Relaxed surfaces of As3SbIn4 (Pmn21)

Miller indices refer to the conventional cell with roughly a = 8.8 Å, b = 7.6 Å, c = 7.2 Å. A slab's termination, or an adsorbate's site, needn't be the most stable one. Unless it was free, the lattice is the bulk crystal's, which may come from another functional.

A (010) slab (12 As, 16 In and 4 Sb atoms), relaxed in r2SCAN:
32
Lattice="7.2176 0 0 0 8.7764 0 0 0 27.0843" pbc="T T F"
Sb 3.443 0 6.814
As 3.514 4.388 7.015
In 6.021 0 7.765
In 5.925 4.388 7.881
In 2.822 2.257 8.418
In 2.822 6.519 8.418
As 0.078 2.201 8.493
As 0.078 6.575 8.493
In 6.324 2.114 10.999
As 3.659 2.199 10.957
As 3.659 6.578 10.957
In 6.324 6.662 10.999
In 2.729 0 12.106
As 0.069 0 12.253
Sb 0.071 4.388 12.327
In 2.902 4.388 12.274
Sb 3.68 0 14.757
In 6.511 0 14.81
As 3.678 4.388 14.831
In 6.338 4.388 14.978
As 0.051 2.189 16.127
In 2.716 2.274 16.085
In 2.716 6.502 16.085
As 0.051 6.587 16.127
As 3.686 2.187 18.592
As 3.686 6.59 18.592
In 6.43 2.131 18.667
In 6.43 6.645 18.667
In 2.316 0 19.203
In 2.412 4.388 19.319
As 7.123 0 20.069
Sb 7.052 4.388 20.271

A (010) slab (12 As, 16 In and 4 Sb atoms), relaxed in r2SCAN:
32
Lattice="7.2176 0 0 0 8.7764 0 0 0 27.11" pbc="T T F"
As 3.499 2.211 6.932
As 3.499 6.565 6.932
In 5.904 2.098 7.767
In 5.904 6.678 7.767
In 2.805 0 8.25
In 2.991 4.388 8.407
As 0.08 0 8.48
Sb 0.109 4.388 8.496
Sb 3.649 0 10.969
In 6.485 0 11.046
As 3.651 4.388 11.019
In 6.311 4.388 11.17
As 0.058 2.193 12.323
In 2.723 2.281 12.31
In 2.723 6.496 12.31
As 0.058 6.583 12.323
In 6.332 2.107 14.8
As 3.667 2.195 14.787
As 3.667 6.582 14.787
In 6.332 6.669 14.8
In 2.702 0 15.94
As 0.043 0 16.091
Sb 0.04 4.388 16.141
In 2.876 4.388 16.064
Sb 3.718 0 18.614
As 3.689 4.388 18.63
In 6.6 0 18.703
In 6.414 4.388 18.86
In 2.295 2.29 19.343
In 2.295 6.486 19.343
As 7.108 2.177 20.178
As 7.108 6.599 20.178

A (100) slab (12 As, 16 In and 4 Sb atoms), relaxed in r2SCAN with the first 16 atoms held:
32
Lattice="7.2176 0 0 0 7.5973 0 0 0 29.7871" pbc="T T F"
As 7.213 2.541 11.635
In 6.263 5.011 11.558
In 2.654 2.586 11.735
As 3.604 5.056 11.659
As 3.608 1.312 13.841
In 6.265 1.399 13.841
Sb 7.216 6.345 13.841
In 2.824 6.372 13.841
In 2.654 2.586 15.946
As 7.213 2.541 16.047
As 3.604 5.056 16.023
In 6.263 5.011 16.123
In 6.433 1.225 18.229
Sb 3.607 1.253 18.229
In 2.656 6.198 18.229
As 7.216 6.285 18.229
As 7.106 2.41 7.099
As 3.513 5.21 7.083
In 2.343 2.986 7.691
In 5.947 4.632 7.797
In 6.454 1.268 9.405
In 2.66 6.155 9.414
As 7.202 6.293 9.415
Sb 3.608 1.219 9.451
As 0.015 2.563 20.393
As 3.622 5.026 20.413
In 6.314 5.082 20.438
In 2.693 2.531 20.597
In 5.996 0.958 22.072
In 2.512 6.743 22.077
As 3.551 1.407 22.834
Sb 7.139 6.159 22.936

A (110) slab (12 As, 16 In and 4 Sb atoms), relaxed in r2SCAN:
32
Lattice="7.2176 0 0 0 11.6079 0 0 0 24.8504" pbc="T T F"
Sb 7.178 2.65 6.819
As 3.602 11.476 7.489
In 2.522 2.213 7.815
In 6.053 0.468 8.12
As 7.172 6.682 8.307
As 3.719 4.177 9.127
In 6.446 4.243 9.071
In 2.366 6.421 9.152
In 2.73 10.723 9.868
As 0.053 10.713 10.012
In 6.361 8.202 10.293
As 3.679 8.284 10.454
As 0.081 3.28 11.436
In 2.76 3.408 11.524
Sb 3.668 0.776 11.975
In 6.513 0.767 11.954
Sb 0.059 7.514 12.876
In 2.904 7.523 12.896
In 6.369 4.883 13.326
As 3.69 5.01 13.414
As 0.07 0.006 14.397
In 2.752 0.088 14.558
As 3.661 9.186 14.839
In 6.339 9.175 14.982
In 5.974 1.869 15.698
As 0.11 4.113 15.723
In 2.837 4.047 15.779
As 3.563 1.608 16.543
In 2.445 7.822 16.73
In 6.131 6.077 17.035
As 7.211 8.422 17.362
Sb 3.569 5.641 18.031

A (120) slab (18 As, 24 In and 6 Sb atoms), relaxed in r2SCAN:
48
Lattice="7.2176 0 0 0 19.1264 0 0 0 24.1324" pbc="T T F"
As 3.593 1.419 7.022
As 0 4.097 7.251
In 6.032 1.843 7.798
As 3.61 8.982 7.773
In 2.442 3.533 7.96
Sb 7.212 11.856 7.988
Sb 3.531 16.472 8.428
In 6.058 9.38 8.547
In 2.569 11.14 8.797
In 2.856 0.005 9.158
As 0.117 19.105 9.166
In 6.087 16.802 9.425
In 6.36 5.07 9.56
As 3.679 5.054 9.719
In 2.757 7.559 9.837
As 0.075 7.541 9.967
In 6.384 12.593 10.606
As 3.69 12.643 10.653
In 2.755 15.16 10.788
As 0.069 15.092 11.014
In 6.373 0.924 11.485
As 3.688 0.994 11.504
Sb 0.069 3.58 11.789
In 2.919 3.556 11.801
Sb 3.678 8.502 12.344
In 6.528 8.526 12.331
As 0.079 11.087 12.628
In 2.764 11.158 12.647
As 3.678 16.116 13.118
In 6.364 16.047 13.344
As 0.081 18.565 13.479
In 2.775 18.615 13.527
As 3.684 4.541 14.165
In 6.365 4.523 14.295
As 0.07 7.028 14.414
In 2.752 7.012 14.573
In 2.478 14.405 14.708
As 3.726 12.103 14.966
In 6.465 12.077 14.974
In 6.178 0.941 15.335
In 2.45 2.701 15.586
Sb 7.14 14.736 15.705
Sb 3.603 0.225 16.145
In 6.051 8.548 16.173
In 2.423 10.239 16.334
As 0.001 3.1 16.359
As 3.609 7.985 16.882
As 7.201 10.663 17.11

A (100) slab (24 As, 32 In and 8 Sb atoms), relaxed in r2SCAN:
64
Lattice="7.2176 0 0 0 15.1947 0 0 0 32.0696" pbc="T T F"
As 3.559 12.839 7.144
As 7.15 10.029 7.162
In 2.366 10.64 7.768
In 5.97 12.225 7.879
Sb 3.498 1.484 9.064
As 7.149 6.174 9.143
Sb 3.718 8.819 9.429
In 6.599 8.758 9.438
In 2.806 13.957 9.443
As 0.074 13.895 9.453
In 6.054 0.959 9.971
In 2.328 6.465 10.002
In 6.311 5.107 11.398
In 2.72 2.483 11.577
As 0.03 2.592 11.648
As 0.067 10.122 11.646
In 6.344 12.596 11.606
As 3.668 12.688 11.65
As 3.648 5.003 11.715
In 2.738 10.199 11.733
As 3.65 1.324 13.784
Sb 0.039 6.317 13.79
As 3.668 8.906 13.849
In 6.33 8.977 13.838
In 2.891 13.975 13.841
In 6.31 1.431 13.859
In 2.872 6.364 13.882
Sb 0.058 13.965 13.879
In 2.708 2.582 15.907
As 3.662 5.05 16.042
As 0.053 10.144 16.028
In 2.713 10.172 15.965
As 3.661 12.644 16.014
As 0.052 2.551 16.056
In 6.322 5.022 16.105
In 6.316 12.612 16.162
Sb 3.667 1.23 18.191
In 6.5 1.22 18.229
In 2.721 6.218 18.231
As 0.059 6.288 18.22
In 6.481 8.831 18.188
In 2.701 13.763 18.21
Sb 3.648 8.877 18.28
As 0.041 13.871 18.285
In 6.347 4.996 20.336
As 0.059 2.506 20.42
As 3.676 5.073 20.424
As 0.04 10.192 20.354
As 3.639 12.602 20.422
In 2.735 2.598 20.464
In 6.328 12.712 20.493
In 2.702 10.088 20.672
In 5.937 8.73 22.067
In 2.445 14.236 22.098
In 6.415 1.237 22.627
As 3.683 1.3 22.617
Sb 0.11 6.376 22.641
In 2.99 6.437 22.632
As 3.54 9.021 22.926
Sb 7.107 13.71 23.006
In 2.361 2.97 24.19
In 5.975 4.555 24.301
As 7.168 2.355 24.926
As 3.541 5.166 24.907
